Relaxed structures: Fm-3m LiCl(100) on F-43m AlP(100)

9 cells of LiCl(100) on 8 of AlP(100), with [01-1] along [001]; the film is strained by +1.4% and +1.4% in the plane and −0.7% along its normal. The learned potential PET-MAD placed the film on the substrate, for up to three pairs of terminations. DFT then relaxed up to 6 Å on each side of the interface, with the rest of the substrate held and the rest of the film rigid, and the same atoms of each slab alone.

The interface (56 Al, 72 Cl, 72 Li and 56 P atoms), relaxed in r2SCAN+rVV10:
256
Lattice="7.7267 7.7267 0 -7.7267 7.7267 0 0 0 51.2" pbc="T T F"
Al 1.935 1.935 6.81
P -1.929 3.616 6.782
P 1.932 4.116 6.783
Al -1.928 5.798 6.81
Al 5.799 5.798 6.81
P -5.792 7.479 6.782
P 1.934 7.479 6.782
P -1.931 7.98 6.783
P 5.796 7.98 6.783
Al 1.935 9.661 6.81
P -1.929 11.343 6.782
P 1.932 11.843 6.783
Al 0.001 0 8.19
Al -3.862 3.863 8.19
Al 0 3.86 8.193
Al 3.865 3.863 8.19
Al -3.864 7.724 8.193
Al 0.001 7.727 8.19
Al 3.863 7.724 8.193
Al 0 11.587 8.193
P 0.017 1.929 9.583
P -3.846 5.792 9.583
P -0.017 5.794 9.58
P 3.881 5.792 9.583
P -3.88 9.657 9.58
P 0.017 9.656 9.583
P 3.847 9.657 9.58
P -0.017 13.521 9.58
Al -1.932 1.931 10.933
Al -5.795 5.794 10.933
Al 1.932 5.794 10.933
Al -1.932 9.657 10.933
Al -1.929 5.796 10.957
Al -5.792 9.659 10.957
Al 1.934 9.659 10.957
Al -1.929 13.522 10.957
P -1.932 3.863 12.31
P 1.932 3.863 12.31
P -5.795 7.727 12.31
P -1.932 7.727 12.31
P 1.932 7.727 12.31
P 5.795 7.727 12.31
P -1.932 11.59 12.31
P 1.932 11.59 12.31
Al 0 0 13.675
Al -3.863 3.863 13.675
Al 0 3.863 13.675
Al 3.863 3.863 13.675
Al -3.863 7.727 13.675
Al 0 7.727 13.675
Al 3.863 7.727 13.675
Al 0 11.59 13.675
P 0 1.932 15.041
P -3.863 5.795 15.041
P 0 5.795 15.041
P 3.863 5.795 15.041
P -3.863 9.658 15.041
P 0 9.658 15.041
P 3.863 9.658 15.041
P 0 13.522 15.041
Al -1.932 1.932 16.407
Al 1.932 1.932 16.407
Al -5.795 5.795 16.407
Al -1.932 5.795 16.407
Al 1.932 5.795 16.407
Al 5.795 5.795 16.407
Al -1.932 9.658 16.407
Al 1.932 9.658 16.407
P -1.932 3.863 17.773
P 1.932 3.863 17.773
P -5.795 7.727 17.773
P -1.932 7.727 17.773
P 1.932 7.727 17.773
P 5.795 7.727 17.773
P -1.932 11.59 17.773
P 1.932 11.59 17.773
Al -0.001 0.002 19.144
Al 0.009 3.867 19.138
Al 0.001 7.728 19.145
Al 3.863 7.661 19.147
Al -3.864 7.791 19.138
Al -0.009 11.593 19.139
Al 3.863 11.577 19.112
Al 3.863 3.879 19.184
P -3.865 5.82 20.403
P 3.861 9.614 20.439
P 0.043 1.94 20.51
P 0.062 5.793 20.513
P -0.046 9.666 20.509
P -0.063 13.521 20.51
P 3.862 5.778 20.631
P -3.864 9.696 20.59
Al -5.796 5.803 21.75
Al -1.935 5.806 21.75
Al 1.926 9.644 21.789
Al 5.795 9.643 21.788
Al 1.924 1.967 21.979
Al 1.914 5.787 22.026
Al -1.925 9.699 21.981
Al -1.915 13.509 22.024
P -2.246 3.874 23.077
P 2.227 11.6 23.082
P -5.941 7.657 23.22
P -1.784 7.659 23.221
P 1.747 7.823 23.332
P 5.98 7.821 23.331
P 1.985 3.857 23.511
P -2.002 11.586 23.512
Al -3.862 7.248 23.948
Al -0.217 3.809 23.964
Al 3.865 8.204 23.985
Al 0.197 11.535 23.975
Li -3.871 3.964 24.975
Li -0.174 7.383 25.053
Li 0.181 15.111 25.051
Cl -3.86 6.285 25.975
Cl 3.867 9.333 26.016
Cl -0.771 3.796 26.215
Cl 0.794 11.522 26.22
Li 1.618 3.664 26.355
Li -1.556 11.392 26.541
Cl 1.508 6.554 26.684
Cl 6.241 6.56 26.689
Cl -6.405 8.919 26.659
Cl -1.298 8.913 26.669
Li -1.226 1.322 26.815
Li 1.257 9.038 26.812
Li 3.875 6.124 26.931
Li -3.852 8.977 26.876
Cl -3.852 11.469 26.873
Cl -3.854 3.858 29.144
Li 1.212 6.339 29.123
Li -6.434 8.926 29.144
Li -1.27 8.906 29.149
Li -1.192 14.084 29.128
Cl -1.342 1.374 29.173
Cl 1.288 3.828 29.23
Cl -1.289 6.393 29.248
Cl -3.853 8.889 29.236
Cl 1.36 9.101 29.172
Cl -1.269 11.558 29.212
Cl 1.307 14.123 29.247
Li -1.265 3.95 29.302
Li -3.855 6.325 29.315
Cl 3.872 6.493 29.269
Li -3.875 11.553 29.291
Li 1.297 11.679 29.302
Li 3.871 9.087 29.365
Cl -1.279 3.848 31.746
Li 1.297 3.848 31.746
Cl -3.854 6.424 31.746
Li -1.279 6.424 31.746
Cl 1.297 6.424 31.746
Li 3.873 6.424 31.746
Cl -6.43 8.999 31.746
Li -3.854 8.999 31.746
Cl -1.279 8.999 31.746
Li 1.297 8.999 31.746
Cl 3.873 8.999 31.746
Li 6.448 8.999 31.746
Cl -3.854 11.575 31.746
Li -1.279 11.575 31.746
Cl 1.297 11.575 31.746
Li 3.873 11.575 31.746
Cl -1.279 14.15 31.746
Li 1.297 14.15 31.746
Li -1.279 3.848 34.27
Cl 1.297 3.848 34.27
Li -3.854 6.424 34.27
Cl -1.279 6.424 34.27
Li 1.297 6.424 34.27
Cl 3.873 6.424 34.27
Li -6.43 8.999 34.27
Cl -3.854 8.999 34.27
Li -1.279 8.999 34.27
Cl 1.297 8.999 34.27
Li 3.873 8.999 34.27
Cl 6.448 8.999 34.27
Li -3.854 11.575 34.27
Cl -1.279 11.575 34.27
Li 1.297 11.575 34.27
Cl 3.873 11.575 34.27
Li -1.279 14.15 34.27
Cl 1.297 14.15 34.27
Cl -1.279 3.848 36.794
Li 1.297 3.848 36.794
Cl -3.854 6.424 36.794
Li -1.279 6.424 36.794
Cl 1.297 6.424 36.794
Li 3.873 6.424 36.794
Cl -6.43 8.999 36.794
Li -3.854 8.999 36.794
Cl -1.279 8.999 36.794
Li 1.297 8.999 36.794
Cl 3.873 8.999 36.794
Li 6.448 8.999 36.794
Cl -3.854 11.575 36.794
Li -1.279 11.575 36.794
Cl 1.297 11.575 36.794
Li 3.873 11.575 36.794
Cl -1.279 14.15 36.794
Li 1.297 14.15 36.794
Li -1.279 3.848 39.318
Cl 1.297 3.848 39.318
Li -3.854 6.424 39.318
Cl -1.279 6.424 39.318
Li 1.297 6.424 39.318
Cl 3.873 6.424 39.318
Li -6.43 8.999 39.318
Cl -3.854 8.999 39.318
Li -1.279 8.999 39.318
Cl 1.297 8.999 39.318
Li 3.873 8.999 39.318
Cl 6.448 8.999 39.318
Li -3.854 11.575 39.318
Cl -1.279 11.575 39.318
Li 1.297 11.575 39.318
Cl 3.873 11.575 39.318
Li -1.279 14.15 39.318
Cl 1.297 14.15 39.318
Cl -1.279 3.846 41.814
Cl -3.855 6.422 41.814
Cl 1.296 6.422 41.814
Cl -6.43 8.998 41.814
Cl -1.279 8.998 41.814
Cl 3.872 8.998 41.814
Cl -3.855 11.573 41.814
Cl 1.296 11.573 41.814
Cl -1.279 14.149 41.814
Li -1.268 1.28 41.879
Li -3.843 3.855 41.879
Li 1.308 3.855 41.879
Li -6.419 6.431 41.879
Li -1.268 6.431 41.879
Li 3.884 6.431 41.879
Li -3.843 9.006 41.879
Li 1.308 9.006 41.879
Li -1.268 11.582 41.879
Li -1.275 3.853 44.226
Li -3.851 6.428 44.226
Li 1.3 6.428 44.226
Li -6.426 9.004 44.226
Li -1.275 9.004 44.226
Li 3.876 9.004 44.226
Li -3.851 11.58 44.226
Li 1.3 11.579 44.226
Li -1.275 14.155 44.226
Cl 1.3 3.848 44.4
Cl -1.276 6.423 44.4
Cl 3.875 6.423 44.4
Cl -3.851 8.999 44.4
Cl 1.3 8.999 44.4
Cl 6.451 8.999 44.4
Cl -1.276 11.574 44.4
Cl 3.875 11.574 44.4
Cl 1.3 14.15 44.4

The strained slab of Fm-3m LiCl(100) alone (72 Cl and 72 Li atoms), relaxed in r2SCAN+rVV10:
144
Lattice="7.7267 7.7267 0 -7.7267 7.7267 0 0 0 32" pbc="T T F"
Cl -1.278 3.865 7.134
Cl -3.859 6.432 7.136
Cl 1.3 6.436 7.135
Cl -6.433 9.011 7.134
Cl -1.279 9.006 7.136
Cl 3.872 9.014 7.135
Cl -3.854 11.584 7.135
Cl 1.293 11.588 7.136
Cl -1.283 14.161 7.136
Li -3.854 3.857 7.318
Li 1.3 3.866 7.318
Li -6.415 6.445 7.316
Li -1.278 6.418 7.315
Li 3.861 6.444 7.32
Li -3.845 9.018 7.319
Li 1.278 9.018 7.319
Li 6.443 9.001 7.318
Li -1.28 11.607 7.319
Li -1.279 3.865 9.646
Li -3.857 6.437 9.645
Li 1.291 6.439 9.648
Li -6.436 9.008 9.64
Li -1.287 9.017 9.641
Li 3.869 9.013 9.643
Li -3.861 11.587 9.643
Li 1.294 11.587 9.643
Li -1.282 14.164 9.644
Cl -1.279 1.287 9.717
Cl -3.855 3.862 9.716
Cl 1.298 3.861 9.717
Cl -6.433 6.437 9.718
Cl -1.279 6.435 9.718
Cl 3.871 6.437 9.718
Cl -3.854 9.011 9.717
Cl 1.296 9.011 9.717
Cl -1.281 11.586 9.717
Li -1.28 1.286 12.213
Li -3.856 3.861 12.213
Cl -1.28 3.861 12.213
Li 1.296 3.861 12.213
Li -6.431 6.437 12.213
Cl -3.856 6.437 12.213
Li -1.28 6.437 12.213
Cl 1.296 6.437 12.213
Li 3.871 6.437 12.213
Cl -6.431 9.012 12.213
Li -3.856 9.012 12.213
Cl -1.28 9.012 12.213
Li 1.295 9.012 12.213
Cl 3.871 9.012 12.213
Cl -3.856 11.588 12.213
Li -1.28 11.588 12.213
Cl 1.295 11.588 12.213
Cl -1.28 14.164 12.213
Cl -1.28 1.286 14.737
Cl -3.856 3.861 14.737
Li -1.28 3.861 14.737
Cl 1.296 3.861 14.737
Cl -6.431 6.437 14.737
Li -3.856 6.437 14.737
Cl -1.28 6.437 14.737
Li 1.296 6.437 14.737
Cl 3.871 6.437 14.737
Li -6.431 9.012 14.737
Cl -3.856 9.012 14.737
Li -1.28 9.012 14.737
Cl 1.295 9.012 14.737
Li 3.871 9.012 14.737
Li -3.856 11.588 14.737
Cl -1.28 11.588 14.737
Li 1.295 11.588 14.737
Li -1.28 14.164 14.737
Li -1.28 1.286 17.261
Li -3.856 3.861 17.261
Cl -1.28 3.861 17.261
Li 1.296 3.861 17.261
Li -6.431 6.437 17.261
Cl -3.856 6.437 17.261
Li -1.28 6.437 17.261
Cl 1.296 6.437 17.261
Li 3.871 6.437 17.261
Cl -6.431 9.012 17.261
Li -3.856 9.012 17.261
Cl -1.28 9.012 17.261
Li 1.295 9.012 17.261
Cl 3.871 9.012 17.261
Cl -3.856 11.588 17.261
Li -1.28 11.588 17.261
Cl 1.295 11.588 17.261
Cl -1.28 14.164 17.261
Cl -1.28 1.286 19.785
Cl -3.856 3.861 19.785
Li -1.28 3.861 19.785
Cl 1.296 3.861 19.785
Cl -6.431 6.437 19.785
Li -3.856 6.437 19.785
Cl -1.28 6.437 19.785
Li 1.296 6.437 19.785
Cl 3.871 6.437 19.785
Li -6.431 9.012 19.785
Cl -3.856 9.012 19.785
Li -1.28 9.012 19.785
Cl 1.295 9.012 19.785
Li 3.871 9.012 19.785
Li -3.856 11.588 19.785
Cl -1.28 11.588 19.785
Li 1.295 11.588 19.785
Li -1.28 14.164 19.785
Li -1.269 1.293 22.345
Li -3.845 3.868 22.345
Cl -1.281 3.86 22.28
Li 1.306 3.868 22.345
Li -6.42 6.444 22.345
Cl -3.856 6.435 22.28
Li -1.269 6.444 22.345
Cl 1.295 6.435 22.28
Li 3.882 6.444 22.345
Cl -6.432 9.011 22.28
Li -3.845 9.02 22.345
Cl -1.281 9.011 22.28
Li 1.306 9.02 22.345
Cl 3.87 9.011 22.28
Cl -3.856 11.586 22.28
Li -1.269 11.595 22.345
Cl 1.295 11.586 22.28
Cl -1.281 14.162 22.28
Li -1.277 3.866 24.693
Li -3.853 6.442 24.693
Li 1.299 6.442 24.693
Li -6.428 9.017 24.693
Li -1.277 9.017 24.693
Li 3.874 9.017 24.693
Li -3.853 11.593 24.693
Li 1.299 11.593 24.693
Li -1.277 14.168 24.693
Cl -1.277 1.285 24.866
Cl -3.853 3.861 24.866
Cl 1.298 3.861 24.866
Cl -6.428 6.437 24.866
Cl -1.277 6.437 24.866
Cl 3.874 6.436 24.866
Cl -3.853 9.012 24.866
Cl 1.298 9.012 24.866
Cl -1.277 11.588 24.866

The interface (56 Al, 72 Cl, 72 Li and 56 P atoms), relaxed in r2SCAN+rVV10:
256
Lattice="7.7267 7.7267 0 -7.7267 7.7267 0 0 0 53.76" pbc="T T F"
P -1.93 3.85 6.661
P -5.793 7.714 6.661
P 1.934 7.714 6.661
P -1.929 11.577 6.661
Al -3.37 3.862 8.353
Al -0.495 3.865 8.357
Al -7.234 7.725 8.353
Al -4.359 7.729 8.357
Al 0.493 7.725 8.353
Al 3.368 7.729 8.357
Al -3.37 11.589 8.353
Al -0.495 11.592 8.357
P 0.002 1.931 9.625
P -3.861 5.794 9.625
P -0.004 5.797 9.628
P 3.865 5.794 9.625
P -3.867 9.661 9.628
P 0.002 9.658 9.625
P 3.86 9.661 9.628
P -0.003 13.524 9.628
Al 1.932 1.963 11.008
Al -1.931 5.826 11.008
Al 1.933 5.763 11.004
Al 5.795 5.826 11.008
Al -1.93 9.626 11.004
Al 5.796 9.626 11.004
Al 1.932 9.689 11.008
Al 1.933 13.489 11.004
P -1.931 3.861 12.345
P -5.794 7.724 12.345
P 1.932 7.724 12.345
P -1.931 11.587 12.345
P 1.931 3.864 12.384
P -1.932 7.727 12.384
P 5.795 7.727 12.384
P 1.931 11.59 12.384
Al 0 0 13.725
Al -3.863 3.863 13.725
Al 0 3.863 13.725
Al 3.863 3.863 13.725
Al -3.863 7.727 13.725
Al 0 7.727 13.725
Al 3.863 7.727 13.725
Al 0 11.59 13.725
P 0 1.932 15.091
P -3.863 5.795 15.091
P 0 5.795 15.091
P 3.863 5.795 15.091
P -3.863 9.658 15.091
P 0 9.658 15.091
P 3.863 9.658 15.091
P 0 13.522 15.091
Al -1.932 1.932 16.457
Al 1.932 1.932 16.457
Al -5.795 5.795 16.457
Al -1.932 5.795 16.457
Al 1.932 5.795 16.457
Al 5.795 5.795 16.457
Al -1.932 9.658 16.457
Al 1.932 9.658 16.457
P -1.932 3.863 17.823
P 1.932 3.863 17.823
P -5.795 7.727 17.823
P -1.932 7.727 17.823
P 1.932 7.727 17.823
P 5.795 7.727 17.823
P -1.932 11.59 17.823
P 1.932 11.59 17.823
Al 0 0 19.189
Al -3.863 3.863 19.189
Al 0 3.863 19.189
Al 3.863 3.863 19.189
Al -3.863 7.727 19.189
Al 0 7.727 19.189
Al 3.863 7.727 19.189
Al 0 11.59 19.189
P 0.006 5.795 20.547
P -3.861 9.66 20.549
P 3.866 9.657 20.549
P -0.004 13.522 20.549
P -0.001 1.932 20.566
P -3.861 5.795 20.564
P 3.866 5.794 20.569
P -0.002 9.657 20.566
Al -1.908 5.796 21.919
Al 1.917 5.794 21.929
Al -5.776 9.665 21.921
Al -1.951 9.661 21.929
Al 1.951 9.651 21.92
Al 5.777 9.656 21.929
Al -1.913 13.521 21.933
Al 1.912 13.524 21.919
P -1.925 3.867 23.308
P 1.937 3.863 23.319
P -5.795 7.732 23.3
P -1.927 7.725 23.309
P 1.937 7.725 23.316
P 5.796 7.726 23.325
P -1.931 11.589 23.326
P 1.931 11.587 23.295
Al 0.012 0.49 24.593
Al 0 3.373 24.595
Al 3.864 4.345 24.616
Al -3.867 4.36 24.564
Al -3.866 7.226 24.571
Al 3.862 7.249 24.614
Al 0.003 8.219 24.591
Al 0.014 11.099 24.589
P -3.928 5.791 26.245
P 0.007 1.932 26.266
P 3.833 5.797 26.278
P 0.031 9.659 26.264
Cl 1.554 5.998 29.335
Cl 4.155 8.589 29.285
Cl -3.569 11.123 29.309
Cl 1.595 11.162 29.349
Cl -0.973 13.722 29.292
Cl -1.005 3.447 29.373
Li 4.167 5.994 29.397
Cl -1.009 8.549 29.404
Cl -6.125 8.557 29.366
Li 1.582 3.419 29.484
Cl -3.561 6.005 29.481
Li -3.57 8.577 29.55
Li 1.582 8.576 29.473
Li 6.728 8.579 29.453
Li -0.996 11.144 29.476
Li 4.158 11.145 29.53
Li 1.584 13.722 29.51
Li -0.991 5.996 29.551
Li -0.997 13.726 31.848
Li -0.99 3.42 31.881
Cl 1.588 3.422 31.917
Li -3.571 5.997 31.932
Li 1.591 5.998 31.859
Cl 4.162 5.997 31.88
Li -6.148 8.57 31.875
Li -0.989 8.572 31.893
Cl 1.593 8.573 31.914
Li 4.159 8.563 31.851
Cl 6.728 8.568 31.903
Li 1.581 11.149 31.87
Cl 4.157 11.132 31.941
Li -3.568 11.156 31.86
Cl -0.996 11.155 31.912
Cl 1.569 13.721 31.938
Cl -0.982 5.994 31.959
Cl -3.571 8.586 31.954
Cl -0.992 3.421 34.434
Li 1.583 3.421 34.434
Cl -3.568 5.996 34.434
Li -0.992 5.996 34.434
Cl 1.583 5.996 34.434
Li 4.159 5.996 34.434
Cl -6.143 8.572 34.434
Li -3.568 8.572 34.434
Cl -0.992 8.572 34.434
Li 1.583 8.572 34.434
Cl 4.159 8.572 34.434
Li 6.735 8.572 34.434
Cl -3.568 11.148 34.434
Li -0.992 11.148 34.434
Cl 1.584 11.148 34.434
Li 4.159 11.148 34.434
Cl -0.992 13.723 34.434
Li 1.583 13.723 34.434
Li -0.992 3.421 36.958
Cl 1.583 3.421 36.958
Li -3.568 5.996 36.958
Cl -0.992 5.996 36.958
Li 1.583 5.996 36.958
Cl 4.159 5.996 36.958
Li -6.143 8.572 36.958
Cl -3.568 8.572 36.958
Li -0.992 8.572 36.958
Cl 1.583 8.572 36.958
Li 4.159 8.572 36.958
Cl 6.735 8.572 36.958
Li -3.568 11.148 36.958
Cl -0.992 11.148 36.958
Li 1.584 11.148 36.958
Cl 4.159 11.148 36.958
Li -0.992 13.723 36.958
Cl 1.583 13.723 36.958
Cl -0.992 3.421 39.482
Li 1.583 3.421 39.482
Cl -3.568 5.996 39.482
Li -0.992 5.996 39.482
Cl 1.583 5.996 39.482
Li 4.159 5.996 39.482
Cl -6.143 8.572 39.482
Li -3.568 8.572 39.482
Cl -0.992 8.572 39.482
Li 1.583 8.572 39.482
Cl 4.159 8.572 39.482
Li 6.735 8.572 39.482
Cl -3.568 11.148 39.482
Li -0.992 11.148 39.482
Cl 1.584 11.148 39.482
Li 4.159 11.148 39.482
Cl -0.992 13.723 39.482
Li 1.583 13.723 39.482
Li -0.992 3.421 42.007
Cl 1.583 3.421 42.007
Li -3.568 5.996 42.007
Cl -0.992 5.996 42.007
Li 1.583 5.996 42.007
Cl 4.159 5.996 42.007
Li -6.143 8.572 42.007
Cl -3.568 8.572 42.007
Li -0.992 8.572 42.007
Cl 1.583 8.572 42.007
Li 4.159 8.572 42.007
Cl 6.735 8.572 42.007
Li -3.568 11.148 42.007
Cl -0.992 11.148 42.007
Li 1.584 11.148 42.007
Cl 4.159 11.148 42.007
Li -0.992 13.723 42.007
Cl 1.583 13.723 42.007
Cl -0.993 3.419 44.502
Cl -3.568 5.995 44.502
Cl 1.583 5.995 44.502
Cl -6.144 8.57 44.502
Cl -0.993 8.57 44.502
Cl 4.158 8.57 44.502
Cl -3.568 11.146 44.502
Cl 1.583 11.146 44.502
Cl -0.993 13.721 44.502
Li 1.594 3.428 44.567
Li -0.981 6.004 44.567
Li 4.17 6.004 44.567
Li -3.557 8.579 44.567
Li 1.594 8.579 44.567
Li 6.746 8.579 44.567
Li -0.981 11.155 44.567
Li 4.17 11.155 44.567
Li 1.594 13.73 44.567
Li -0.989 3.426 46.915
Li -3.564 6.001 46.915
Li 1.587 6.001 46.915
Li -6.14 8.577 46.915
Li -0.989 8.577 46.915
Li 4.162 8.577 46.915
Li -3.564 11.152 46.915
Li 1.587 11.152 46.915
Li -0.989 13.728 46.915
Cl 1.586 3.42 47.088
Cl -0.989 5.996 47.088
Cl 4.162 5.996 47.088
Cl -3.565 8.572 47.088
Cl 1.586 8.572 47.088
Cl 6.737 8.572 47.088
Cl -0.989 11.147 47.088
Cl 4.162 11.147 47.088
Cl 1.586 13.723 47.088
